Relaxed structures from a DFT study of the reaction NH3* → NH2* + H* on Ru(10-15) precovered with 5.9 C2H5 per nm²

They can include metastable forms and reference structures, such as a clean host or a free molecule. Learned potentials proposed many of the starting structures, and made any amorphous part.

A slab (C16H40Ru80), relaxed in rev-vdW-DF2 with the first 40 atoms held:
136
Lattice="12.5651 0 0 -1.1695 10.7792 0 0 0 25" pbc="T T F"
Ru 6.883 0.747 6
Ru 6.591 3.442 6
Ru 6.299 6.136 6
Ru 6.006 8.831 6
Ru 0.308 0.034 6.134
Ru 0.016 2.728 6.134
Ru -0.276 5.423 6.134
Ru -0.569 8.118 6.134
Ru 4.544 1.856 6.803
Ru 4.252 4.551 6.803
Ru 3.96 7.246 6.803
Ru 3.667 9.941 6.803
Ru 10.535 1.143 6.937
Ru 10.242 3.838 6.937
Ru 9.95 6.533 6.937
Ru 9.657 9.227 6.937
Ru 2.498 0.271 7.607
Ru 2.205 2.966 7.607
Ru 1.913 5.661 7.607
Ru 1.621 8.355 7.607
Ru 8.196 2.252 7.741
Ru 7.903 4.947 7.741
Ru 7.611 7.642 7.741
Ru 7.318 10.337 7.741
Ru 0.159 1.381 8.411
Ru -0.134 4.075 8.411
Ru -0.426 6.77 8.411
Ru -0.718 9.465 8.411
Ru 6.149 0.667 8.544
Ru 5.857 3.362 8.544
Ru 5.564 6.057 8.544
Ru 5.272 8.752 8.544
Ru 10.385 2.49 9.214
Ru 10.092 5.185 9.214
Ru 9.8 7.88 9.214
Ru 9.508 10.574 9.214
Ru 3.81 1.777 9.348
Ru 3.518 4.471 9.348
Ru 3.225 7.166 9.348
Ru 2.933 9.861 9.348
Ru 8.354 0.903 10.011
Ru 8.046 3.596 10.011
Ru 7.763 6.288 10.015
Ru 7.457 8.986 10.008
Ru 1.774 0.196 10.12
Ru 1.463 2.884 10.116
Ru 1.198 5.584 10.117
Ru 0.889 8.272 10.114
Ru 5.988 2.026 10.776
Ru 5.702 4.698 10.803
Ru 5.41 7.405 10.802
Ru 5.124 10.085 10.781
Ru 11.95 1.299 10.93
Ru 11.669 3.995 10.937
Ru 11.387 6.681 10.914
Ru 11.091 9.409 10.954
Ru 3.926 0.437 11.649
Ru 3.603 3.109 11.591
Ru 3.048 8.497 11.608
Ru 9.643 2.406 11.694
Ru 9.324 5.094 11.743
Ru 3.37 5.8 11.653
Ru 9.054 7.801 11.685
Ru 8.758 10.471 11.688
Ru 1.56 1.492 12.315
Ru 1.299 4.251 12.335
Ru 0.998 6.939 12.302
Ru 0.712 9.621 12.311
Ru 7.554 0.831 12.455
Ru 7.246 3.533 12.477
Ru 6.989 6.183 12.46
Ru 6.716 8.863 12.509
Ru 11.625 5.318 13.119
Ru 11.339 8.028 13.091
Ru 11.916 2.592 13.155
Ru 11.032 10.664 13.231
Ru 5.33 1.884 13.306
Ru 5.029 4.598 13.341
Ru 4.641 7.281 13.336
Ru 4.373 10.023 13.271
H 7.823 0.847 14.304
H 1.513 4.374 14.337
H 10.647 0.394 14.419
H 9.807 1.886 14.403
H 9.301 7.698 14.451
C 7.426 8.807 14.55
H 2.935 9.496 14.472
C 6.694 0.876 14.641
C 10.822 1.504 14.626
H 2.388 1.686 14.573
C 0.389 4.413 14.565
H 7.905 6.655 14.605
H 2.64 7.829 14.623
H 3.717 3.797 14.69
H 7.96 9.759 14.715
C 3.494 8.527 14.762
H 5.343 10.522 14.817
C 4.247 2.82 14.915
H 0.176 3.337 14.868
C 8.309 7.636 14.936
H 5.532 6.864 14.982
H 11.427 8.238 14.962
C 11.371 9.409 14.988
C 5.256 5.754 15.125
H 6.534 8.828 15.198
H 0.957 9.593 15.273
C 3.131 1.881 15.372
H 4.269 5.75 15.623
H 10.442 9.544 15.572
H 3.53 0.9 15.674
H 7.267 5.019 15.669
H 0.695 6.263 15.685
H 4.918 3.014 15.761
C 0.278 5.258 15.848
C 0.026 9.79 15.825
H 8.467 7.557 16.032
H 1.186 0.078 16.083
C 6.867 1.395 16.076
C 11.177 1.716 16.096
H 7.204 2.441 16.064
C 6.306 5.271 16.139
H 2.583 2.304 16.238
H 11.792 5.381 16.155
C 3.897 8.616 16.236
H 12.235 1.516 16.317
H 10.966 2.756 16.392
H 4.87 9.106 16.395
H 7.615 0.8 16.63
H 5.918 1.34 16.629
H 5.938 4.373 16.654
H 0.819 4.787 16.69
H 3.96 7.617 16.691
H 10.576 1.063 16.756
H 0.065 9.219 16.773
H 3.147 9.188 16.81
H 6.495 6.032 16.918
